Crystal record: Cs2Li3At5 (C2/m)

The starting structure is a guess, made by putting other elements into another crystal's structure, with its cell estimated from like compounds, by learned potentials and a fit to DFT's volumes.

How was it computed?
HSE06: hybrid DFT (our DFT code), gave the structure
r2SCAN: meta-GGA DFT (our DFT code), relaxed for itself
PET-MAD-S 1.6: machine-learned potential, relaxed for itself

Computing times, on virtual CPUs of a shared AMD EPYC server
Method | k-points | One run
HSE06 (our DFT code) | 5×5×5 | 85 s on 16 CPUs
HSE06 (VASP) | 3×3×3 | not given
r2SCAN (our DFT code) | 5×5×5 | 2 min on 2 CPUs
TASK (VASP) | 5×5×5 | not given
HSEsol (our DFT code) | 3×3×3 | 2.3 min on 4 CPUs
PET-MAD-S 1.6 | n/a | under 1 s on 1 CPU
One run is the wall time to compute the 10-atom cell from scratch, at fixed geometry with those k-points, plus any analysis of its bands, orbitals and charges, which differs between methods. Semilocal runs correct the energies, forces and stresses of HSE06 (VASP) and HSEsol (our DFT code) for a coarse k-mesh, and a single run's time leaves them out.

Spin-orbit coupling splits the 6p bands of At by 2 eV or more, so the gaps, masses and densities of states of a method without it are rough.

Where are the atoms?
The crystal is monoclinic, C2/m (No. 12), with a = 17.273 Å, b = 4.862 Å, c = 11.326 Å, β = 115.2°. Its sites are Li 2a (0, 0, 0), 4i (0.5494, 0, 0.2898); Cs 4i (0.1832, 0, 0.7267); At 2d (0, 1/2, 1/2), 4i (0.1386, 0, 0.2983), 4i (0.3976, 0, 0.0595).

What is known of its stability?
At 0 K, PET-MAD-S 1.6 finds it unstable, with imaginary vibration at the zone centre (down to 52i cm⁻¹).

What does the calculation predict?
Property | Method and value
Band gap (eV) | HSE06 gives 3.71, r2SCAN gives 3.49
Formation energy (eV/atom) | HSE06 gives −1.579, r2SCAN gives −1.567, PET-MAD-S 1.6 gives −1.448
Volume per atom (Å³) | HSE06 gives 43.03, r2SCAN gives 42.78, PET-MAD-S 1.6 gives 44.43
Bulk modulus (GPa) | PET-MAD-S 1.6 gives 9
Harmonic-mean electron mass (m_e) | r2SCAN gives 0.261

In HSE06 the gap is direct; the valence edge is mainly At p; the conduction edge is mainly At s. TASK in the program VASP disagrees on the band gap, giving 5.55 eV.